Relaxed structures: Sc2ZrAs2Se2

Biaxial strain was applied to Sc2ZrAs2Se2 in the (010) plane. Positive strain is tensile. Indices refer to the conventional cell of the ordered crystal (Pmmm). On the tetragonal axes of the simpler crystal in which Sc and Zr aren't told apart, (010) is of the type {001}. The atoms and the rest of the lattice relaxed, so that the only stress is the imposed one.

Sc2ZrAs2Se2 (Pmmm), +1.5% biaxial strain in the (010) plane, relaxed in PBEsol (VASP):
{"group": "Pmmm", "cell": {"a": 5.331, "b": 5.415, "c": 5.446}, "sites": [["As", "1d", 0.5, 0, 0.5], ["As", "1f", 0.5, 0.5, 0], ["Sc", "1c", 0, 0, 0.5], ["Sc", "1h", 0.5, 0.5, 0.5], ["Se", "1a", 0, 0, 0], ["Se", "1g", 0, 0.5, 0.5], ["Zr", "1b", 0.5, 0, 0]]}

Sc2ZrAs2Se2 (Pmmm), +3% biaxial strain in the (010) plane, relaxed in PBEsol (VASP):
{"group": "Pmmm", "cell": {"a": 5.312, "b": 5.495, "c": 5.526}, "sites": [["As", "1d", 0.5, 0, 0.5], ["As", "1f", 0.5, 0.5, 0], ["Sc", "1c", 0, 0, 0.5], ["Sc", "1h", 0.5, 0.5, 0.5], ["Se", "1a", 0, 0, 0], ["Se", "1g", 0, 0.5, 0.5], ["Zr", "1b", 0.5, 0, 0]]}

Sc2ZrAs2Se2 (Pmmm), +4.5% biaxial strain in the (010) plane, relaxed in PBEsol (VASP):
{"group": "Pmmm", "cell": {"a": 5.294, "b": 5.576, "c": 5.607}, "sites": [["As", "1d", 0.5, 0, 0.5], ["As", "1f", 0.5, 0.5, 0], ["Sc", "1c", 0, 0, 0.5], ["Sc", "1h", 0.5, 0.5, 0.5], ["Se", "1a", 0, 0, 0], ["Se", "1g", 0, 0.5, 0.5], ["Zr", "1b", 0.5, 0, 0]]}

Sc2ZrAs2Se2 (Pmmm), +4.5% biaxial strain in the (010) plane, other dimensions held, relaxed in PBEsol (VASP):
{"group": "Pmmm", "cell": {"a": 5.352, "b": 5.576, "c": 5.607}, "sites": [["As", "1d", 0.5, 0, 0.5], ["As", "1f", 0.5, 0.5, 0], ["Sc", "1c", 0, 0, 0.5], ["Sc", "1h", 0.5, 0.5, 0.5], ["Se", "1a", 0, 0, 0], ["Se", "1g", 0, 0.5, 0.5], ["Zr", "1b", 0.5, 0, 0]]}
